Relaxed structures: Pm-3m CoAl(110) on P63/mmc PdTe(10-10)

2 cells of CoAl(110) on 1 of PdTe(10-10), with [1-10] along [1-210]; the film is strained by +4.7% and +1.3% in the plane and −0.8% along its normal. The learned potential PET-MAD placed the film on the substrate, for up to three pairs of terminations. DFT then relaxed up to 6 Å on each side of the interface, with the rest of the substrate held and the rest of the film rigid, and the same atoms of each slab alone.

The interface (12 Al, 12 Co, 8 Pd and 8 Te atoms), relaxed in r2SCAN+rVV10:
40
Lattice="4.1701 0 0 0 5.7084 0 0 0 38.4" pbc="T T F"
Te 0.007 1.414 6.817
Pd 2.09 0.009 8.022
Pd 2.092 2.82 8.017
Te 0.005 4.269 9.036
Te 2.086 1.422 10.414
Pd 4.169 2.861 11.545
Pd 0 5.695 11.542
Te 2.085 4.281 12.74
Te 0 1.427 13.944
Pd 2.084 0.029 15.126
Pd 2.084 2.873 15.177
Te 4.168 4.305 16.226
Te 2.079 1.454 17.569
Pd 4.162 0.005 18.514
Pd 4.158 2.567 19.73
Te 2.075 4.371 19.666
Al 4.156 1.089 21.687
Co 2.071 2.608 21.727
Al 4.157 4.005 21.819
Co 2.071 5.394 21.856
Al 2.071 1.168 23.704
Co 4.156 2.559 23.737
Al 2.071 3.982 23.734
Co 4.156 5.439 23.751
Al 4.156 1.144 25.701
Co 2.071 2.569 25.698
Al 4.156 4 25.696
Co 2.071 5.429 25.695
Al 2.071 1.145 27.669
Co 4.156 2.573 27.663
Al 2.071 4 27.669
Co 4.156 5.427 27.663
Al 4.154 1.145 29.646
Co 2.071 2.571 29.604
Al 4.154 3.999 29.646
Co 2.071 5.426 29.604
Co 4.156 2.571 31.519
Co 4.156 5.425 31.519
Al 2.07 1.146 31.651
Al 2.07 4 31.651

The strained slab of Pm-3m CoAl(110) alone (12 Al and 12 Co atoms), relaxed in r2SCAN+rVV10:
24
Lattice="4.1701 0 0 0 5.7084 0 0 0 23.04" pbc="T T F"
Al 4.151 1.155 6.534
Al 4.151 4.009 6.534
Co 2.066 2.582 6.677
Co 2.066 5.436 6.677
Al 2.066 1.155 8.558
Co 4.151 2.582 8.587
Al 2.066 4.009 8.558
Co 4.151 5.436 8.587
Al 4.151 1.155 10.533
Co 2.066 2.582 10.54
Al 4.151 4.009 10.533
Co 2.066 5.436 10.54
Al 2.065 1.154 12.508
Co 4.151 2.582 12.502
Al 2.065 4.008 12.508
Co 4.151 5.436 12.502
Co 2.066 2.58 14.443
Co 2.066 5.435 14.443
Al 4.149 1.154 14.485
Al 4.149 4.008 14.485
Co 4.151 2.58 16.358
Co 4.151 5.434 16.358
Al 2.065 1.155 16.489
Al 2.065 4.009 16.489
